Relaxed structures: R32 Ni3Se2(01-12) on Im-3m V(110)

1 cell of Ni3Se2(01-12) on 4 of V(110), with [01-1-1] along [1-10]; the film is strained by +0.5% and +0.0% in the plane and −0.1% along its normal. The learned potential PET-MAD placed the film on the substrate, for up to three pairs of terminations. DFT then relaxed up to 6 Å on each side of the interface, with the rest of the substrate held and the rest of the film rigid, and the same atoms of each slab alone.

The interface (12 Ni, 8 Se and 24 V atoms), relaxed in r2SCAN+rVV10:
44
Lattice="-3.4397 2.4322 0 -3.4397 -4.8645 0 0 0 38.4" pbc="T T F"
V -6.017 -1.228 7.447
V -3.437 -1.228 7.447
V -4.297 1.204 7.447
V -1.717 1.204 7.447
V -4.299 -2.441 9.412
V -5.159 -0.009 9.412
V -2.579 -0.009 9.412
V -3.439 2.423 9.412
V -2.581 -3.65 11.547
V -3.44 -1.218 11.547
V -0.861 -1.218 11.547
V -1.721 1.214 11.547
V -4.302 -2.437 13.619
V -5.162 -0.005 13.63
V -2.579 0 13.626
V -0.002 -0.001 13.627
V -2.587 -3.659 15.725
V -5.144 -3.631 15.687
V -3.461 -1.241 15.677
V -4.298 1.217 15.716
V -2.601 -0.027 17.574
V -6.849 -2.427 17.816
V -4.274 -2.393 17.848
V -1.746 -2.447 17.8
Ni -3.369 -0.947 19.628
Se -1.789 0.919 19.59
Ni -2.566 -3.595 19.73
Ni -4.393 -2.54 21.237
Se -3.128 -0.736 22.021
Se -3.07 -4.327 22.122
Ni -0.929 -1.307 22.776
Ni -4.801 -1.267 23.554
Ni -2.659 -0.073 24.261
Se -4.749 -3.139 24.96
Se -1.366 -1.882 25.056
Ni -6.062 -1.311 25.762
Ni -3.027 1.141 26.488
Ni -4.343 -2.511 27.206
Se -2.953 -0.743 27.872
Se -3.095 -4.32 28.018
Ni -4.219 1.113 28.712
Ni -4.815 -1.218 29.261
Ni -2.652 -0.48 30.112
Se -4.639 0.364 30.93

The strained slab of R32 Ni3Se2(01-12) alone (12 Ni and 8 Se atoms), relaxed in r2SCAN+rVV10:
20
Lattice="-3.4397 2.4322 0 -3.4397 -4.8645 0 0 0 25.6" pbc="T T F"
Se -4.999 -3.152 6.923
Ni -2.962 -3.919 7.71
Ni -3.042 1.092 8.555
Ni -4.454 -2.485 9.115
Se -3.06 -0.771 9.78
Se -3.164 -4.292 9.961
Ni -4.379 1.101 10.612
Ni -4.805 -1.304 11.322
Ni -2.676 -0.119 12.043
Se -4.776 -3.184 12.749
Se -1.393 -1.926 12.845
Ni -6.088 -1.355 13.551
Ni -3.053 1.096 14.277
Ni -4.369 -2.555 14.995
Se -2.979 -0.788 15.661
Se -3.122 -4.365 15.807
Ni -4.245 1.068 16.501
Ni -4.841 -1.262 17.05
Ni -2.678 -0.525 17.901
Se -4.666 0.319 18.719
